Relaxed point defects in Y3AlN (Pm-3m)

Each is one defect in a periodic cell, named by the atoms that it adds and removes. Nearby atoms may have rearranged, and its site needn't be the most stable one. Unless it was free, the lattice is the bulk crystal's, which may come from another functional.

One interstitial Si atom (Al16N16SiY48), relaxed in r2SCAN with the lattice free:
81
Lattice="9.5464 9.6246 0 9.5464 0 9.5464 19.0929 19.2492 -19.0929" pbc="T T T"
N 21.445 21.577 -16.747
Y 25.92 24.046 -16.421
Al 19.075 19.229 -14.346
Y 21.398 21.355 -14.346
Si 23.845 22.798 -14.346
Al 28.587 24.044 -14.346
Y 30.984 26.52 -14.346
Y 25.92 24.046 -12.271
Y 28.593 21.786 -11.954
N 30.996 26.427 -11.95
Y 19.053 16.677 -11.949
Y 23.845 21.355 -11.898
N 21.445 21.577 -11.945
N 26.246 21.577 -11.945
Y 33.392 26.52 -11.938
Y 21.334 19.186 -11.835
Y 16.696 16.677 -9.591
Y 21.448 16.677 -9.554
Al 19.072 19.227 -9.573
Al 23.845 19.229 -9.575
Y 26.237 21.786 -9.598
Al 28.619 24.038 -9.573
Y 31 21.786 -9.547
Al 33.392 24.044 -9.541
Y 11.78 9.645 -7.318
Y 23.845 17.103 -7.267
Y 26.364 19.27 -7.318
Y 14.299 11.927 -7.205
Y 19.091 16.677 -7.197
N 16.694 16.803 -7.195
N 21.438 16.879 -7.207
N 26.253 16.879 -7.207
N 26.242 21.651 -7.196
Y 28.644 21.786 -7.191
Y 16.6 14.414 -7.101
Y 31.317 24.046 -6.875
Al 14.299 9.702 -4.8
Y 11.893 11.927 -4.8
Y 16.704 11.927 -4.8
Al 14.299 14.409 -4.8
Al 19.103 14.419 -4.8
Al 23.845 15.521 -4.8
Y 21.377 17.103 -4.8
Y 26.313 17.103 -4.8
Y 21.77 14.421 -2.724
Y 16.6 14.414 -2.498
Y 9.544 7.052 -2.402
N 7.148 7.178 -2.404
N 11.891 7.255 -2.392
Y 14.299 11.927 -2.394
N 16.695 12.026 -2.403
Y 19.098 12.161 -2.408
N 26.253 16.879 -2.392
Y 11.78 9.645 -2.281
Y 16.818 9.645 -2.281
Y 23.845 17.103 -2.332
Y 21.454 12.161 -0.052
Al 23.845 14.419 -0.058
Y 7.15 7.052 -0.008
Y 11.902 7.052 -0.045
Al 9.526 9.602 -0.026
Al 14.299 9.604 -0.024
Y 16.691 12.161 -0.001
Al 19.072 14.414 -0.026
Y 11.788 9.561 2.236
Y 16.81 9.561 2.236
Y 4.752 2.106 2.299
Y 9.507 7.052 2.35
Y 14.299 7.271 2.339
N 16.7 11.952 2.346
N 11.903 7.178 2.351
N 21.449 12.026 2.351
Y 19.047 12.161 2.355
Y 21.544 14.414 2.446
Y 7.2 2.106 4.747
Y 16.707 7.271 4.747
Al 14.299 9.46 4.747
Al 19.069 9.604 4.747
Y 11.998 4.79 7.048
N 11.903 2.402 7.143
Y 16.81 9.561 7.258
